Relaxed surfaces of CaV4O11 (C2/m)

Miller indices refer to the conventional cell with roughly a = 10.1 Å, b = 3.6 Å, c = 26.4 Å, beta = 108.7°. A slab's termination, or an adsorbate's site, needn't be the most stable one. Unless it was free, the lattice is the bulk crystal's, which may come from another functional.

A (100) slab (6 Ca, 66 O and 24 V atoms), relaxed in r2SCAN:
96
Lattice="3.6044 0 0 0 26.3844 0 0 0 31.1399" pbc="T T F"
O 0 19.467 7.515
O 1.802 11.713 8.399
O 1.802 24.714 8.669
V 0 19.147 9.051
O 0 17.44 9.266
O 0 3.872 9.479
O 1.802 19.371 9.649
V 1.802 11.421 9.944
O 1.802 9.721 10.214
Ca 1.802 16.444 10.228
O 0 20.827 10.177
V 1.802 24.517 10.218
O 0 11.695 10.517
O 1.802 22.791 10.548
V 1.802 21.015 10.712
O 0 24.818 10.73
O 0 15.048 10.86
V 0 3.636 11.027
O 1.802 13.109 11.021
O 1.802 26.284 11.148
Ca 0 8.734 11.185
O 0 1.899 11.324
V 0 13.461 11.436
O 1.802 3.954 11.523
V 0 0.153 11.663
O 1.802 7.313 11.776
O 0 5.365 11.986
O 1.802 17.546 12.223
O 1.802 20.665 12.244
V 1.802 5.743 12.396
O 0 13.47 13.061
O 0 9.834 13.181
O 0 26.327 13.217
O 0 23.118 13.293
V 1.802 17.506 13.844
O 1.802 5.803 14.013
O 1.802 2.399 14.187
O 1.802 15.902 14.329
O 0 17.855 14.274
V 0 9.745 14.804
V 0 22.939 14.849
O 1.802 19.183 14.92
Ca 0 14.632 15.066
O 1.802 10.114 15.228
O 0 21.211 15.226
O 0 8.141 15.265
O 1.802 23.23 15.339
V 0 19.461 15.422
V 1.802 2.051 15.718
O 0 24.667 15.8
O 1.802 0.301 15.914
O 0 11.398 15.912
O 1.802 13.371 15.874
Ca 1.802 6.88 16.074
O 0 2.329 16.22
V 1.802 11.767 16.336
V 1.802 24.958 16.291
O 0 5.611 16.811
O 1.802 3.657 16.866
O 0 19.113 16.952
O 0 15.709 17.127
V 0 4.006 17.296
O 1.802 24.778 17.847
O 1.802 21.569 17.923
O 1.802 11.678 17.959
O 1.802 8.042 18.079
V 0 15.769 18.744
O 0 0.847 18.896
O 0 3.966 18.917
O 1.802 16.147 19.154
O 0 14.199 19.364
V 1.802 21.359 19.477
O 0 17.558 19.617
V 1.802 8.051 19.704
O 1.802 19.613 19.815
Ca 1.802 12.778 19.955
O 0 21.613 19.992
O 0 8.403 20.119
V 1.802 17.876 20.113
O 1.802 6.464 20.28
V 0 0.497 20.428
O 1.802 23.078 20.41
O 1.802 9.817 20.623
O 0 25.106 20.592
Ca 0 5.068 20.912
O 0 11.791 20.926
V 0 23.38 20.922
O 1.802 0.685 20.962
V 0 10.091 21.196
O 0 2.141 21.49
O 1.802 17.64 21.66
O 1.802 4.072 21.874
V 1.802 2.365 22.089
O 0 23.182 22.471
O 0 9.799 22.741
O 1.802 2.045 23.625
